Relaxed structures from a DFT study of Mn substituting for Cu at the coincidence interface of Al-terminated θ-CuAl2(001) with O-terminated α-quartz SiO2(0001)

They can include metastable forms and reference structures, such as a clean host or a free molecule. Learned potentials proposed many of the starting structures, and made any amorphous part.

A periodic cell (Al64Cu31Mn, net moment 3 μB), relaxed in r2SCAN:
96
Lattice="12.0028 0 0 0 12.0028 0 0 0 9.5995" pbc="T T T"
Al 0.554 0.521 1.181
Al 6.569 0.515 1.164
Al 2.486 2.438 1.155
Al 8.473 2.432 1.164
Al 5.487 3.523 1.164
Al 11.485 3.514 1.162
Al 3.565 5.431 1.162
Al 9.566 5.422 1.165
Al 0.559 6.504 1.156
Al 6.578 6.513 1.166
Al 2.491 8.418 1.18
Al 8.481 8.43 1.162
Al 5.493 9.509 1.157
Al 11.475 9.509 1.181
Al 3.574 11.444 1.182
Al 9.554 11.441 1.156
Cu 4.547 1.496 2.369
Cu 10.5 1.495 2.369
Cu 1.525 4.471 2.368
Cu 7.527 4.472 2.369
Cu 4.548 7.449 2.368
Cu 10.502 7.451 2.37
Mn 1.526 10.472 2.371
Cu 7.525 10.473 2.369
Al 2.49 0.524 3.559
Al 8.482 0.513 3.575
Al 0.557 2.442 3.581
Al 6.575 2.433 3.574
Al 3.567 3.515 3.576
Al 9.566 3.524 3.574
Al 5.486 5.421 3.574
Al 11.485 5.43 3.575
Al 2.49 6.504 3.58
Al 8.476 6.512 3.574
Al 0.556 8.421 3.557
Al 6.567 8.431 3.574
Al 3.576 9.505 3.557
Al 9.557 9.509 3.581
Al 5.493 11.438 3.581
Al 11.474 11.441 3.555
Cu 4.526 1.468 4.766
Cu 10.529 1.472 4.766
Cu 1.523 4.473 4.774
Cu 7.525 4.473 4.772
Cu 4.523 7.47 4.765
Cu 10.525 7.475 4.767
Cu 1.521 10.473 4.785
Cu 7.525 10.474 4.774
Al 0.561 0.522 5.976
Al 6.578 0.525 5.974
Al 2.479 2.418 5.962
Al 8.483 2.428 5.968
Al 5.483 3.511 5.969
Al 11.476 3.522 5.974
Al 3.576 5.42 5.973
Al 9.569 5.431 5.97
Al 0.569 6.526 5.965
Al 6.569 6.519 5.968
Al 2.485 8.422 5.972
Al 8.472 8.421 5.973
Al 5.473 9.517 5.961
Al 11.477 9.511 5.976
Al 3.573 11.435 5.972
Al 9.577 11.43 5.964
Cu 4.528 1.476 7.169
Cu 10.52 1.476 7.168
Cu 1.525 4.471 7.168
Cu 7.526 4.473 7.169
Cu 4.529 7.469 7.168
Cu 10.521 7.469 7.169
Cu 1.524 10.473 7.169
Cu 7.525 10.473 7.168
Al 2.484 0.522 8.363
Al 8.471 0.523 8.363
Al 0.567 2.419 8.372
Al 6.567 2.428 8.368
Al 3.577 3.525 8.362
Al 9.569 3.513 8.37
Al 5.481 5.431 8.369
Al 11.475 5.42 8.363
Al 2.481 6.524 8.371
Al 8.486 6.516 8.369
Al 0.563 8.422 8.365
Al 6.578 8.422 8.362
Al 3.574 9.512 8.363
Al 9.579 9.519 8.376
Al 5.472 11.43 8.374
Al 11.476 11.436 8.364
Cu 4.521 1.474 9.571
Cu 10.524 1.469 9.571
Cu 1.524 4.472 9.562
Cu 7.525 4.473 9.566
Cu 4.528 7.476 9.57
Cu 10.531 7.472 9.572
Cu 1.525 10.474 9.554
Cu 7.523 10.474 9.563

A periodic cell (Al60Cu29MnO60Si25, net moment 1.5 μB), relaxed in r2SCAN with the first 33 atoms held:
175
Lattice="6.0007 6.0007 0 -12.0015 6.0007 0 0.1169 0.6609 22.6178" pbc="T T T"
Al 0.619 3.66 0.053
Al -5.55 5.508 0.087
Al 3.239 3.536 0.199
Al -7.924 4.222 0.271
Cu -5.971 8.107 0.367
Cu 0.267 1.267 0.821
Al 4.254 6.035 0.824
Al -0.19 6.169 0.822
Cu -5.81 2.96 0.87
Al -7.875 6.956 1.012
Cu -3.74 4.125 1.244
Al -4.161 9.247 1.242
Si 0.973 8.276 19.82
Si -8.948 5.575 20.029
Si -3.844 6.82 20.084
Si -0.735 3.488 20.204
Si -7.188 10.127 20.227
O -0.461 8.734 20.315
O -10.153 6.341 20.795
O -2.442 6.659 20.939
O -5.091 6.608 21.023
O 2.003 7.923 21.016
O -8.457 9.69 21.11
O -2.273 10.514 21.092
O 0.512 3.317 21.195
O -2.027 3.926 21.155
Al -1.923 8.589 21.187
O -5.868 10.186 21.176
Cu -9.641 8.009 22.038
Al -5.25 11.638 22.083
Al -3.192 2.905 22.272
Al -2.028 5.475 22.258
Cu 2.129 6.307 22.436
Cu -2.007 7.806 1.092
Cu -9.877 5.687 1.425
Cu -1.147 3.61 1.74
Cu -4.207 6.749 1.777
Cu 1.939 7.029 1.814
Cu -7.154 9.684 1.947
Al -2.235 5.653 2.875
Al 0.855 4.773 2.997
Al -0.291 1.634 3.14
Al -5.193 4.766 3.108
Al -6.144 7.681 3.119
Al -0.204 7.697 3.115
Al 2.751 2.839 3.183
Al -3.201 2.837 3.266
Al 3.796 5.625 3.34
Al -8.067 5.719 3.276
Al -3.023 8.559 3.351
Al -5.065 10.492 3.374
Cu -10.191 6.689 4.109
Cu -7.088 3.702 4.222
Cu -1.117 3.734 4.238
Cu 1.828 6.733 4.287
Cu -4.162 6.682 4.368
Cu -7.158 9.662 4.414
Al 0.91 2.689 5.431
Al -2.068 1.665 5.497
Al -5.06 2.785 5.467
Al -3.13 4.698 5.481
Al -0.144 5.723 5.46
Al -6.188 5.777 5.505
Al -8.168 7.659 5.482
Al -3.191 10.604 5.479
Al -6.239 11.748 5.505
Al 2.743 4.599 5.632
Al -2.056 7.573 5.585
Al -5.132 8.732 5.614
Cu -1.066 3.692 6.636
Cu -10.172 6.639 6.595
Cu -1.117 9.687 6.583
Cu 1.91 6.714 6.729
Cu -4.136 6.729 6.801
Cu -7.253 9.651 6.869
Al -7.969 5.786 7.679
Al -0.161 7.571 7.732
Al -3.124 2.812 7.769
Al -5.062 4.7 7.846
Al -2.16 5.719 7.939
Al -3.144 8.763 7.934
Al -5.263 10.626 7.851
Al 0.892 4.763 7.95
Al 3.92 5.772 7.973
Al -9.256 8.585 8.028
Al 0.008 1.698 8.082
Al -6.1 7.788 8.1
Cu -0.986 9.569 8.89
Cu -1.186 3.744 8.995
Mn -10.024 6.321 9.016
Cu 2.04 6.938 9.205
Cu -4.13 6.818 9.362
Cu -7.231 9.759 9.445
Al -8.622 4.715 10.129
Al -8.034 7.269 10.1
Al -5.968 5.367 10.293
Al 0.574 8.507 10.294
Al -2.124 7.938 10.414
Al 0.636 3.884 10.498
Al -2.409 2.453 10.573
Al -5.442 11.128 10.625
Al -1.74 5.304 10.824
Al 3.368 5.547 10.761
Al -5.633 8.142 10.899
Al -10.445 7.618 11.021
O -5.332 3.946 11.513
O -2.487 9.501 11.556
O -2.76 3.968 11.743
O 4.132 7.098 11.714
O -4.983 9.688 11.746
O -0.207 4.985 11.793
O -8.807 7.623 11.819
O -11.427 6.419 12.032
O 2.306 5.303 12.138
O -6.302 7.633 12.474
Si -4.141 4.147 12.621
Si -3.653 9.529 12.695
Si -0.735 0.857 12.891
Si 0.921 5.42 12.908
Si -7.77 7.854 13.051
O -4.292 5.625 13.222
O 0.472 6.867 13.51
O -3.517 8.131 13.46
O -0.512 2.243 13.65
O -8.063 9.334 13.629
O -3.599 10.774 13.693
O -4.182 3.06 13.804
O 5.007 5.678 13.943
O 0.96 4.362 14.131
O -8.071 6.832 14.26
Si -3.854 6.779 14.265
Si 1.074 7.878 14.632
Si -7.416 10.318 14.713
Si 0.052 3.223 14.806
Si -8.815 5.56 14.874
O -2.506 6.251 14.985
O -5.003 7.104 15.342
O -6.183 9.518 15.414
O -1.221 3.932 15.476
O -7.724 4.54 15.455
O 2.15 7.04 15.485
O -0.059 8.517 15.596
O 3.537 4.749 15.848
O 0.918 2.384 15.859
O -9.872 6.038 15.993
Si -2.004 5.189 16.101
Si -5.676 8.239 16.28
Si 2.693 5.934 16.542
Si -0.873 9.624 16.461
O -3.288 4.513 16.796
Si -10.499 7.261 16.859
O -1.035 6.016 17.09
O -6.869 7.478 17.062
O -5.858 4.571 17.285
O 1.461 5.169 17.268
O -4.559 8.8 17.303
O 3.654 6.767 17.529
O -1.933 8.932 17.485
O -11.708 6.671 17.75
O -9.351 7.943 17.783
Si -4.391 4.642 17.958
Si 0.189 5.722 18.112
Si -3.339 9.225 18.235
Si -7.828 7.793 18.334
Si 4.895 6.802 18.558
O -4.058 6.057 18.684
O -3.46 10.751 18.722
O 0.746 7.046 18.802
O -4.254 3.454 19.011
O -7.152 9.115 18.96
O -0.399 4.679 19.174
O -1.13 2.19 19.362
O -7.848 6.628 19.464
O 4.691 5.621 19.617
O -3.401 8.388 19.669

A periodic cell (Al60Cu29MnO60Si25, net moment 2.5 μB), relaxed in r2SCAN with the first 33 atoms held:
175
Lattice="6.0007 6.0007 0 -12.0015 6.0007 0 0.1169 0.6609 22.6178" pbc="T T T"
Al 0.619 3.66 0.053
Al -5.55 5.508 0.087
Al 3.239 3.536 0.199
Al -7.924 4.222 0.271
Cu -5.971 8.107 0.367
Cu 0.267 1.267 0.821
Al 4.254 6.035 0.824
Al -0.19 6.169 0.822
Cu -5.81 2.96 0.87
Al -7.875 6.956 1.012
Cu -3.74 4.125 1.244
Al -4.161 9.247 1.242
Si 0.973 8.276 19.82
Si -8.948 5.575 20.029
Si -3.844 6.82 20.084
Si -0.735 3.488 20.204
Si -7.188 10.127 20.227
O -0.461 8.734 20.315
O -10.153 6.341 20.795
O -2.442 6.659 20.939
O -5.091 6.608 21.023
O 2.003 7.923 21.016
O -8.457 9.69 21.11
O -2.273 10.514 21.092
O 0.512 3.317 21.195
O -2.027 3.926 21.155
Al -1.923 8.589 21.187
O -5.868 10.186 21.176
Cu -9.641 8.009 22.038
Al -5.25 11.638 22.083
Al -3.192 2.905 22.272
Al -2.028 5.475 22.258
Cu 2.129 6.307 22.436
Cu -2.004 7.803 1.077
Cu -9.87 5.679 1.421
Cu -1.135 3.581 1.745
Cu -4.195 6.745 1.766
Cu 1.935 7.035 1.812
Cu -7.151 9.676 1.968
Al -2.22 5.641 2.856
Al 0.864 4.774 2.979
Al -5.198 4.759 3.09
Al -6.123 7.673 3.122
Al -0.201 7.696 3.115
Al -0.25 1.622 3.159
Al -9.233 8.84 3.238
Al -3.177 2.835 3.263
Al -8.06 5.715 3.29
Al -2.985 8.55 3.329
Al 3.822 5.616 3.353
Al -5.021 10.482 3.405
Cu -7.073 3.703 4.238
Cu -1.079 3.723 4.237
Cu -10.164 6.682 4.157
Cu -4.125 6.667 4.346
Cu 1.844 6.722 4.279
Cu -7.119 9.654 4.449
Al -2.043 1.649 5.481
Al 0.95 2.68 5.481
Al -5.026 2.795 5.46
Al -3.089 4.69 5.453
Al -0.131 5.721 5.462
Al -6.136 5.76 5.492
Al -8.124 7.633 5.516
Al -3.173 10.591 5.523
Al 2.78 4.6 5.649
Al -2.034 7.584 5.572
Al -5.1 8.686 5.63
Al -6.188 11.737 5.556
Cu -1.046 3.686 6.639
Cu -1.088 9.69 6.601
Cu -10.114 6.633 6.679
Cu 1.93 6.71 6.713
Cu -4.081 6.691 6.783
Cu -7.182 9.634 6.894
Al -3.1 2.791 7.745
Al -7.908 5.822 7.674
Al -0.118 7.621 7.743
Al -0.055 1.603 7.946
Al -5.019 4.696 7.873
Al -2.073 5.664 7.883
Al -5.147 10.597 7.882
Al 0.864 4.795 7.976
Al 3.913 5.78 7.968
Al -9.265 8.684 8.04
Al -3.101 8.685 7.964
Al -5.96 7.761 8.178
Cu -0.992 9.612 8.898
Cu -1.133 3.625 9.022
Cu -10.012 6.386 9.099
Cu 1.968 6.978 9.191
Mn -3.935 6.66 9.422
Cu -7.247 9.776 9.423
Al -7.954 7.382 10.098
Al -8.506 4.812 10.179
Al -5.908 5.35 10.329
Al 0.431 8.438 10.403
Al -2.189 8.055 10.502
Al -2.503 2.396 10.57
Al 0.657 4.092 10.584
Al -5.544 11.083 10.598
Al -1.968 5.225 10.722
Al 3.33 5.545 10.685
Al -5.455 8.059 10.937
Al 1.509 1.774 11.002
O -5.412 3.909 11.597
O -2.49 9.656 11.63
O -2.846 3.864 11.741
O -0.464 5.075 11.816
O 1.975 5.162 11.812
O 3.993 7.018 11.781
O -8.847 7.639 11.786
O -4.997 9.734 11.755
O -11.499 6.473 11.876
O -6.331 7.657 12.453
Si -4.186 4.139 12.649
Si -3.686 9.601 12.732
Si -0.761 0.845 12.85
Si 0.746 5.462 12.844
Si -7.799 7.882 13.017
O -4.265 5.644 13.207
O 0.511 6.935 13.46
O -3.539 8.182 13.472
O -0.5 2.227 13.607
O -8.098 9.374 13.58
O -3.684 10.829 13.754
O -4.191 3.118 13.892
O 5.075 5.657 13.91
O 0.901 4.406 14.059
O -8.107 6.872 14.236
Si -3.847 6.802 14.254
Si 1.062 7.905 14.652
Si -7.414 10.319 14.684
Si 0.036 3.235 14.759
Si -8.827 5.604 14.889
O -2.497 6.278 14.979
O -5.002 7.097 15.337
O -1.243 3.93 15.431
O -7.722 4.577 15.435
O -6.206 9.491 15.384
O 2.114 7.039 15.499
O -0.107 8.507 15.592
O 0.937 2.426 15.811
O 3.537 4.78 15.803
O -9.847 6.089 16.035
Si -2.005 5.194 16.082
Si -5.687 8.229 16.269
Si -0.893 9.643 16.45
Si 2.691 5.937 16.54
O -3.285 4.525 16.79
Si -10.497 7.326 16.856
O -1.013 6 17.066
O -6.888 7.478 17.05
O -5.857 4.57 17.268
O 1.477 5.156 17.277
O -4.582 8.81 17.294
O 3.657 6.772 17.518
O -1.96 8.957 17.468
O 0.288 0.737 17.733
O -9.357 8.011 17.786
Si -4.392 4.642 17.95
Si 0.197 5.715 18.109
Si -3.362 9.232 18.231
Si -7.836 7.807 18.33
Si 4.893 6.814 18.554
O -4.063 6.054 18.684
O -3.482 10.753 18.728
O 0.743 7.041 18.801
O -4.257 3.447 18.996
O -7.138 9.111 18.963
O -0.4 4.669 19.162
O -1.152 2.188 19.375
O -7.861 6.629 19.443
O 4.705 5.614 19.593
O -3.408 8.385 19.658

A periodic cell (Al60Cu29MnO60Si25, net moment 2.8 μB), relaxed in r2SCAN with the first 33 atoms held:
175
Lattice="6.0007 6.0007 0 -12.0015 6.0007 0 0.1169 0.6609 22.6178" pbc="T T T"
Al 0.619 3.66 0.053
Al -5.55 5.508 0.087
Al 3.239 3.536 0.199
Al -7.924 4.222 0.271
Cu -5.971 8.107 0.367
Cu 0.267 1.267 0.821
Al 4.254 6.035 0.824
Al -0.19 6.169 0.822
Cu -5.81 2.96 0.87
Al -7.875 6.956 1.012
Cu -3.74 4.125 1.244
Al -4.161 9.247 1.242
Si 0.973 8.276 19.82
Si -8.948 5.575 20.029
Si -3.844 6.82 20.084
Si -0.735 3.488 20.204
Si -7.188 10.127 20.227
O -0.461 8.734 20.315
O -10.153 6.341 20.795
O -2.442 6.659 20.939
O -5.091 6.608 21.023
O 2.003 7.923 21.016
O -8.457 9.69 21.11
O -2.273 10.514 21.092
O 0.512 3.317 21.195
O -2.027 3.926 21.155
Al -1.923 8.589 21.187
O -5.868 10.186 21.176
Cu -9.641 8.009 22.038
Al -5.25 11.638 22.083
Al -3.192 2.905 22.272
Al -2.028 5.475 22.258
Cu 2.129 6.307 22.436
Cu -2.004 7.804 1.086
Cu -9.874 5.685 1.418
Cu -1.134 3.586 1.759
Cu -4.196 6.743 1.76
Cu 1.939 7.035 1.807
Cu -7.158 9.678 1.958
Al -2.234 5.647 2.869
Al 0.863 4.774 2.991
Al -5.199 4.76 3.091
Al -6.129 7.67 3.11
Al -0.203 7.69 3.112
Al -0.281 1.61 3.165
Al -9.251 8.812 3.194
Al -3.185 2.834 3.266
Al 3.794 5.615 3.338
Al -8.07 5.725 3.288
Al -3.02 8.546 3.344
Al -5.053 10.488 3.38
Cu -10.191 6.677 4.142
Cu -7.088 3.698 4.213
Cu -1.094 3.725 4.256
Cu 1.831 6.728 4.28
Cu -4.149 6.658 4.355
Cu -7.152 9.647 4.418
Al -2.063 1.658 5.504
Al 0.94 2.676 5.478
Al -5.05 2.778 5.461
Al -3.124 4.685 5.489
Al -0.146 5.734 5.46
Al -6.162 5.754 5.501
Al -8.155 7.62 5.491
Al -3.205 10.583 5.489
Al -6.214 11.728 5.543
Al 2.751 4.621 5.62
Al -2.078 7.561 5.581
Al -5.129 8.69 5.604
Cu -1.117 9.669 6.568
Cu -1.054 3.71 6.652
Cu -10.159 6.607 6.671
Cu 1.906 6.726 6.729
Cu -4.15 6.695 6.812
Cu -7.229 9.648 6.836
Al -7.976 5.764 7.649
Al -0.19 7.565 7.721
Al -3.067 2.801 7.782
Al -5.038 4.638 7.862
Al -3.156 8.704 7.919
Al -5.216 10.559 7.917
Al -0.06 1.645 7.977
Al 0.905 4.789 7.972
Al -2.164 5.664 7.956
Al 3.903 5.799 7.952
Al -9.268 8.596 7.997
Al -6.126 7.752 8.076
Cu -1.022 9.564 8.866
Cu -1.081 3.695 9.052
Cu -10.085 6.358 9.096
Cu 1.972 6.995 9.202
Cu -4.15 6.766 9.39
Mn -7.372 9.73 9.405
Al -8.633 4.691 10.092
Al -8.017 7.259 10.1
Al -6.019 5.356 10.281
Al 0.46 8.489 10.346
Al -2.182 7.932 10.411
Al -2.484 2.454 10.566
Al 0.778 4.123 10.614
Al -5.644 11.085 10.638
Al 3.374 5.603 10.737
Al -1.829 5.27 10.789
Al -5.673 8.227 10.874
Al -10.491 7.766 11.016
O -2.532 9.536 11.542
O -5.431 3.958 11.555
O -2.861 3.956 11.7
O 3.988 7.112 11.813
O -8.863 7.557 11.817
O -5.005 9.751 11.789
O -0.396 5 11.896
O 2.021 5.214 11.87
O -11.517 6.493 11.893
O -6.336 7.654 12.442
Si -4.207 4.182 12.616
Si -3.668 9.578 12.711
Si -0.766 0.883 12.871
Si 0.792 5.461 12.909
Si -7.802 7.87 13.021
O -4.293 5.679 13.183
O 0.5 6.936 13.491
O -3.523 8.187 13.493
O -0.458 2.25 13.636
O -8.102 9.372 13.565
O -3.589 10.836 13.692
O -4.206 3.137 13.841
O 5.047 5.675 13.907
O 0.959 4.418 14.132
Si -3.857 6.807 14.254
O -8.071 6.892 14.277
Si 1.076 7.931 14.648
Si -7.426 10.323 14.671
Si 0.064 3.249 14.799
Si -8.805 5.607 14.881
O -2.513 6.26 14.972
O -5.009 7.102 15.338
O -1.229 3.942 15.446
O -6.215 9.498 15.376
O -7.713 4.582 15.454
O 2.152 7.078 15.483
O -0.078 8.53 15.607
O 3.528 4.784 15.795
O 0.935 2.426 15.86
O -9.866 6.072 16
Si -2.014 5.195 16.088
Si -5.692 8.239 16.266
Si 2.692 5.954 16.525
Si -0.887 9.648 16.466
O -3.295 4.515 16.785
Si -10.496 7.294 16.863
O -1.039 6.012 17.08
O -6.881 7.48 17.056
O 1.459 5.185 17.244
O -5.864 4.579 17.296
O -4.582 8.82 17.287
O 3.658 6.769 17.519
O -1.958 8.95 17.471
O -11.711 6.701 17.74
O -9.353 7.97 17.795
Si -4.39 4.641 17.957
Si 0.187 5.722 18.104
Si -3.361 9.232 18.228
Si -7.828 7.797 18.338
Si 4.894 6.807 18.555
O -4.052 6.053 18.684
O -3.474 10.755 18.724
O 0.739 7.044 18.802
O -4.251 3.446 19
O -7.142 9.111 18.964
O -0.392 4.666 19.158
O -1.141 2.187 19.369
O -7.848 6.624 19.456
O 4.696 5.615 19.601
O -3.411 8.386 19.657

A periodic cell (Al60Cu29MnO60Si25, net moment 1.6 μB), relaxed in r2SCAN with the first 33 atoms held:
175
Lattice="6.0007 6.0007 0 -12.0015 6.0007 0 0.1169 0.6609 22.6178" pbc="T T T"
Al 0.619 3.66 0.053
Al -5.55 5.508 0.087
Al 3.239 3.536 0.199
Al -7.924 4.222 0.271
Cu -5.971 8.107 0.367
Cu 0.267 1.267 0.821
Al 4.254 6.035 0.824
Al -0.19 6.169 0.822
Cu -5.81 2.96 0.87
Al -7.875 6.956 1.012
Cu -3.74 4.125 1.244
Al -4.161 9.247 1.242
Si 0.973 8.276 19.82
Si -8.948 5.575 20.029
Si -3.844 6.82 20.084
Si -0.735 3.488 20.204
Si -7.188 10.127 20.227
O -0.461 8.734 20.315
O -10.153 6.341 20.795
O -2.442 6.659 20.939
O -5.091 6.608 21.023
O 2.003 7.923 21.016
O -8.457 9.69 21.11
O -2.273 10.514 21.092
O 0.512 3.317 21.195
O -2.027 3.926 21.155
Al -1.923 8.589 21.187
O -5.868 10.186 21.176
Cu -9.641 8.009 22.038
Al -5.25 11.638 22.083
Al -3.192 2.905 22.272
Al -2.028 5.475 22.258
Cu 2.129 6.307 22.436
Cu -2.005 7.805 1.077
Cu -9.874 5.687 1.429
Cu -1.137 3.575 1.757
Cu -4.181 6.733 1.758
Cu 1.949 7.042 1.802
Cu -7.147 9.662 1.962
Al -2.21 5.636 2.886
Al 0.87 4.77 2.97
Al -5.198 4.763 3.091
Al -6.106 7.649 3.123
Al -0.191 7.675 3.109
Al -0.258 1.6 3.161
Al -9.232 8.813 3.199
Al -3.182 2.842 3.274
Al 3.829 5.605 3.334
Al -8.041 5.694 3.272
Al -3.001 8.512 3.339
Al -5.02 10.455 3.401
Cu -10.153 6.656 4.119
Cu -7.075 3.675 4.209
Cu -1.076 3.697 4.262
Cu 1.864 6.718 4.267
Cu -4.119 6.63 4.382
Cu -7.125 9.626 4.43
Al -5.032 2.765 5.446
Al -0.131 5.722 5.412
Al -2.05 1.653 5.495
Al 0.974 2.648 5.451
Al -3.081 4.652 5.533
Al -6.106 5.688 5.527
Al -8.094 7.575 5.492
Al -3.162 10.557 5.488
Al -6.191 11.719 5.528
Al 2.775 4.6 5.593
Al -2.072 7.529 5.591
Al -5.09 8.644 5.642
Cu -10.102 6.584 6.64
Cu -1.087 9.621 6.569
Cu -1.002 3.659 6.67
Cu 1.941 6.752 6.713
Cu -7.196 9.612 6.844
Cu -4.096 6.626 6.875
Al -7.944 5.703 7.678
Al -0.19 7.518 7.709
Al -4.942 4.492 7.85
Al 0.97 4.745 7.774
Al -0.037 1.491 7.88
Al 3.874 5.721 7.938
Al -3.149 8.7 7.93
Al -5.169 10.559 7.855
Al -2.858 2.697 7.961
Al -9.246 8.579 7.983
Al -2.068 5.504 8.052
Al -6.138 7.675 8.088
Cu -1.009 9.558 8.874
Cu -9.998 6.306 9.075
Mn -0.66 3.494 9.208
Cu 1.993 6.88 9.225
Cu -7.258 9.767 9.365
Cu -4.093 6.73 9.453
Al -8.47 4.814 10.22
Al -5.918 5.288 10.273
Al -8.18 7.464 10.257
Al 0.484 8.411 10.318
Al 0.699 5.043 10.395
Al -2.165 7.966 10.401
Al 1 2.019 10.567
Al -2.323 2.411 10.639
Al -5.554 11.091 10.56
Al 3.384 5.538 10.746
Al -5.666 8.227 10.725
Al -1.901 5.163 10.769
O -5.379 3.842 11.56
O -2.564 9.528 11.568
O -11.595 6.537 11.722
O -9.411 8.078 11.668
O -2.826 3.905 11.788
O -5.089 9.68 11.769
O 1.95 5.141 11.852
O -0.484 5.295 11.946
O 3.91 6.99 11.9
O -6.969 7.765 11.918
Si -4.2 4.136 12.646
Si -3.735 9.527 12.689
Si -0.741 0.844 12.839
Si -8.267 8.09 12.836
Si 0.763 5.473 12.952
O -4.389 5.652 13.174
O -3.625 8.123 13.45
O 0.621 6.961 13.543
O -0.433 2.233 13.574
O -8.207 9.524 13.556
O -3.692 10.751 13.715
O -4.159 3.175 13.933
O 5.207 5.657 13.917
O -8.388 6.976 13.999
O 0.914 4.408 14.146
Si -3.896 6.753 14.249
Si 1.083 7.981 14.71
Si -7.416 10.367 14.676
Si 0.026 3.215 14.778
Si -8.878 5.656 14.782
O -2.538 6.216 14.94
O -7.652 4.775 15.348
O -5.035 7.072 15.345
O -6.264 9.443 15.336
O -1.283 3.886 15.414
O -0.149 8.607 15.548
O 2.096 7.157 15.633
O 3.555 4.885 15.785
O 0.898 2.411 15.851
O -9.865 6.089 15.979
Si -2.024 5.162 16.067
Si -5.725 8.217 16.26
Si -0.923 9.765 16.386
Si 2.685 5.987 16.581
O -3.305 4.516 16.789
Si -10.512 7.291 16.857
O -1.012 5.978 17.026
O -6.929 7.473 17.035
O -5.879 4.616 17.273
O 1.483 5.157 17.284
O -4.637 8.825 17.287
O -2.034 9.064 17.346
O 3.652 6.786 17.575
O -11.715 6.676 17.731
O -9.379 7.979 17.791
Si -4.41 4.648 17.951
Si 0.185 5.713 18.1
Si -3.397 9.254 18.201
Si -7.854 7.803 18.332
Si 4.909 6.804 18.574
O -4.064 6.052 18.684
O -3.512 10.764 18.734
O 0.72 7.044 18.795
O -4.272 3.446 18.985
O -7.16 9.116 18.953
O -0.419 4.671 19.152
O -1.116 2.184 19.374
O -7.856 6.623 19.442
O 4.707 5.618 19.619
O -3.391 8.375 19.613
